Relaxed structures from a DFT study of the gas-phase reaction HfCpCl3 + cyclo[OSiH2OSiH2OSiH2OSiH2] → Hf(OSiH2OSiH2OSiH2OSiH2(cyclo[CHCHCHCHCH]))Cl3; second reactant: a molecular model of a siloxane ring of four Si, surface modeled: silica

They can include metastable forms and fragments. Learned potentials proposed many of the starting structures.

A free molecule (5 C, 3 Cl, 13 H, 1 Hf, 4 O and 4 Si atoms, singlet), relaxed in ωB97X-D3(BJ):
30
pbc="F F F"
Hf -1.164 -2.348 -0.251
Cl -1.126 -1.853 -2.571
Cl -2.771 -1.222 1.063
Cl -2.255 -4.422 -0.394
O 0.417 -2.969 0.67
Si 1.587 -3.782 1.469
H 0.996 -4.524 2.603
H 2.297 -4.68 0.533
O 2.658 -2.681 2.047
Si 2.7 -1.052 2.092
H 1.541 -0.536 2.861
H 3.987 -0.628 2.673
O 2.607 -0.426 0.574
Si 1.601 -0.472 -0.697
H 1.856 0.688 -1.568
H 1.701 -1.751 -1.416
O 0.017 -0.354 -0.124
Si -0.556 1.152 0.443
H 0.616 2.047 0.333
H -0.951 0.965 1.85
C -1.921 1.787 -0.674
H -2.786 1.111 -0.635
C -1.238 1.984 -1.985
H -0.992 1.172 -2.671
C -0.938 3.304 -2.124
H -0.389 3.752 -2.955
C -1.459 4.038 -0.98
H -1.359 5.115 -0.83
C -2.086 3.171 -0.137
H -2.59 3.413 0.8
